Relaxed surfaces of MgAlSi (Pnma)

Miller indices refer to the conventional cell with roughly a = 6.6 Å, b = 4.0 Å, c = 8.0 Å. A slab's termination, or an adsorbate's site, needn't be the most stable one. Unless it was free, the lattice is the bulk crystal's, which may come from another functional.

A (001) slab (8 Al, 8 Mg and 8 Si atoms), relaxed in PBEsol:
24
Lattice="4.0346 0 0 0 6.5503 0 0 0 29.0345" pbc="T T F"
Mg 1.009 3.442 7.33
Si 3.026 1.572 7.665
Al 3.026 5.594 7.936
Al 1.009 0.97 9.076
Si 1.009 5.009 9.584
Mg 3.026 3.102 9.942
Mg 3.026 6.292 11.156
Si 1.009 1.709 11.56
Al 1.009 4.227 12.028
Al 3.026 2.337 13.018
Si 3.026 4.83 13.549
Mg 1.009 0.219 13.891
Mg 1.009 3.494 15.144
Si 3.026 1.555 15.486
Al 3.026 5.612 16.017
Al 1.009 0.952 17.007
Si 1.009 4.984 17.474
Mg 3.026 3.017 17.879
Mg 3.026 6.377 19.092
Si 1.009 1.734 19.45
Al 1.009 4.245 19.959
Al 3.026 2.318 21.099
Si 3.026 4.847 21.369
Mg 1.009 0.167 21.705

A (112) slab (20 Al, 20 Mg and 20 Si atoms), relaxed in PBEsol:
60
Lattice="7.6931 0 0 -3.4613 10.5176 0 0 0 26.07" pbc="T T F"
Si 2.38 2.213 7.225
Si -0.556 4.929 7.297
Al 1.036 6.899 7.361
Mg 4.522 4.077 7.58
Mg 3.15 9.262 7.702
Mg -0.394 2.046 7.799
Al -1.769 10.308 7.782
Al 4.555 1.044 7.893
Mg -1.848 7.22 8.142
Si 3.224 6.375 8.422
Si 0.398 9.089 8.447
Al 1.605 4.282 8.48
Al -0.965 4.69 9.778
Si 5.154 2.61 9.91
Si -3.289 10.494 9.882
Mg 2.426 1.866 10.026
Mg 1.07 6.976 10.298
Al 3.905 7.985 10.354
Al -1.155 9.274 10.505
Mg 1.738 10.3 10.583
Mg 3.84 4.905 10.755
Si 1.155 4.153 11.066
Si -1.639 6.815 11.074
Al -0.411 2.103 11.151
Si 3.039 0.376 12.389
Al 4.631 2.403 12.396
Si 2.363 8.202 12.396
Mg -3.132 10.112 12.704
Mg -1.009 4.703 12.884
Al 1.846 5.747 12.975
Al 4.502 7.014 13.095
Mg -0.336 8.058 13.186
Mg 1.786 2.65 13.366
Si 6.77 1.868 13.681
Si 3.985 4.56 13.674
Al 1.716 10.358 13.674
Al 2.527 0.141 14.919
Si 0.294 5.946 14.996
Si -2.501 8.609 15.004
Mg 2.507 7.857 15.315
Mg 4.61 2.462 15.487
Al -0.19 3.488 15.565
Al 2.443 4.777 15.716
Mg 5.277 5.786 15.772
Mg 7.383 0.378 16.044
Si 1.944 2.268 16.188
Si 1.194 10.151 16.16
Al -0.38 8.071 16.292
Si 5.949 3.673 17.623
Si 3.124 6.387 17.648
Al 4.743 8.48 17.59
Mg 0.502 5.542 17.928
Al 5.254 1.201 18.177
Mg 2.51 0.198 18.271
Al 0.424 2.454 18.288
Mg 3.197 3.5 18.368
Mg 1.826 8.685 18.49
Al 5.312 5.863 18.709
Si 7.429 0.031 18.845
Si -0.789 7.833 18.773

A (210) slab (20 Al, 20 Mg and 20 Si atoms), relaxed in PBEsol:
60
Lattice="7.9634 0 0 0 10.3932 0 0 0 25.8599" pbc="T T F"
Si 1.089 0.53 7.087
Si 2.893 5.727 7.087
Mg 2.59 2.916 7.409
Mg 1.392 8.113 7.409
Al 0.478 5.101 7.767
Al 3.504 10.297 7.767
Al 7.558 2.518 7.851
Al 4.387 7.715 7.851
Mg 5.256 4.738 8.184
Mg 6.689 9.935 8.184
Si 5.016 1.906 8.424
Si 6.929 7.103 8.424
Mg 1.352 0.713 9.825
Si 0.984 3.512 9.808
Mg 2.63 5.91 9.825
Si 2.997 8.708 9.808
Al 3.487 2.993 10.277
Al 0.494 8.189 10.277
Al 4.53 0.286 10.424
Al 7.415 5.482 10.424
Mg 6.612 2.525 10.834
Mg 5.333 7.721 10.834
Si 4.963 4.931 11.071
Si 6.982 10.128 11.071
Si 3.042 1.405 12.215
Si 0.94 6.602 12.215
Mg 1.371 3.799 12.492
Mg 2.611 8.996 12.492
Al 0.558 0.868 12.821
Al 3.424 6.064 12.821
Al 4.54 3.333 13.038
Al 7.405 8.529 13.038
Mg 5.353 0.401 13.367
Mg 6.592 5.598 13.367
Si 7.023 2.796 13.645
Si 4.922 7.992 13.645
Si 3.001 4.466 14.789
Si 0.981 9.662 14.789
Mg 2.63 1.676 15.025
Mg 1.352 6.873 15.025
Al 0.548 3.915 15.436
Al 3.434 9.112 15.436
Al 7.469 1.208 15.583
Al 4.476 6.405 15.583
Mg 5.333 3.488 16.035
Mg 6.612 8.684 16.035
Si 4.966 0.689 16.052
Si 6.979 5.885 16.052
Si 1.034 2.294 17.435
Si 2.947 7.491 17.435
Mg 2.707 4.659 17.676
Mg 1.274 9.856 17.676
Al 3.576 1.682 18.009
Al 0.405 6.879 18.009
Al 7.486 4.297 18.093
Al 4.459 9.493 18.093
Mg 6.572 1.284 18.451
Mg 5.374 6.481 18.451
Si 5.07 3.67 18.773
Si 6.875 8.867 18.773

A (101) slab (12 Al, 12 Mg and 12 Si atoms), relaxed in PBEsol:
36
Lattice="4.0346 0 0 0 10.3113 0 0 0 28.0977" pbc="T T F"
Si 1.009 7.705 7.172
Mg 3.026 9.74 7.193
Mg 1.009 4.969 7.499
Al 3.026 2.725 7.806
Si 1.009 1.124 8.24
Al 3.026 7.044 8.579
Al 1.009 9.051 9.347
Si 3.026 4.667 9.632
Al 1.009 3.093 9.943
Mg 3.026 0.791 10.358
Mg 1.009 6.221 10.836
Si 3.026 8.35 10.811
Si 1.009 1.802 12.187
Mg 3.026 3.92 12.243
Mg 1.009 9.357 12.501
Al 3.026 7.009 12.999
Si 1.009 5.481 13.501
Al 3.026 1.087 13.65
Al 1.009 3.074 14.448
Si 3.026 8.992 14.597
Al 1.009 7.464 15.099
Mg 3.026 5.116 15.597
Mg 1.009 0.242 15.855
Si 3.026 2.36 15.91
Si 1.009 6.123 17.287
Mg 3.026 8.251 17.262
Mg 1.009 3.37 17.74
Al 3.026 1.068 18.155
Si 1.009 9.806 18.465
Al 3.026 5.421 18.751
Al 1.009 7.428 19.519
Si 3.026 3.037 19.858
Al 1.009 1.436 20.291
Mg 3.026 9.504 20.599
Mg 1.009 4.732 20.905
Si 3.026 6.768 20.925

A (013) slab (20 Al, 20 Mg and 20 Si atoms), relaxed in PBEsol:
60
Lattice="6.5503 0 0 0 14.4885 0 0 0 24.203" pbc="T T F"
Mg 3.008 6.131 7.266
Mg 0.267 13.375 7.266
Si 1.52 1.49 7.52
Si 1.756 8.734 7.52
Al 0.982 4.035 7.592
Al 2.293 11.279 7.592
Al 5.554 1.707 7.841
Al 4.271 8.951 7.841
Si 5.009 4.292 7.938
Si 4.816 11.536 7.938
Mg 6.341 6.859 8.065
Mg 3.485 14.103 8.065
Mg 3.107 2.793 9.309
Mg 0.168 10.037 9.309
Si 1.768 5.357 9.71
Si 1.508 12.601 9.71
Al 0.907 0.627 9.807
Al 2.368 7.871 9.807
Al 4.29 5.593 10.02
Al 5.535 12.837 10.02
Si 4.933 0.839 10.214
Si 4.892 8.083 10.214
Mg 6.33 3.46 10.345
Mg 3.496 10.705 10.345
Mg 0.259 6.651 11.584
Mg 3.016 13.896 11.584
Si 1.67 2.032 11.839
Si 1.606 9.277 11.839
Al 2.365 4.504 12.001
Al 0.911 11.748 12.001
Al 4.186 2.237 12.202
Al 5.64 9.482 12.202
Si 4.881 4.709 12.364
Si 4.945 11.953 12.364
Mg 6.292 0.09 12.619
Mg 3.534 7.334 12.619
Mg 0.221 3.281 13.858
Mg 3.054 10.525 13.858
Si 1.617 5.902 13.989
Si 1.658 13.146 13.989
Al 2.26 1.148 14.183
Al 1.015 8.392 14.183
Al 5.643 6.114 14.396
Al 4.182 13.358 14.396
Si 4.783 1.384 14.493
Si 5.043 8.629 14.493
Mg 3.443 3.948 14.894
Mg 6.382 11.192 14.894
Mg 3.066 7.126 16.138
Mg 0.209 14.371 16.138
Si 1.541 2.449 16.265
Si 1.734 9.693 16.265
Al 0.996 5.034 16.362
Al 2.279 12.279 16.362
Al 5.568 2.706 16.611
Al 4.257 9.95 16.611
Si 5.031 5.251 16.683
Si 4.795 12.495 16.683
Mg 3.543 0.61 16.937
Mg 6.283 7.854 16.937
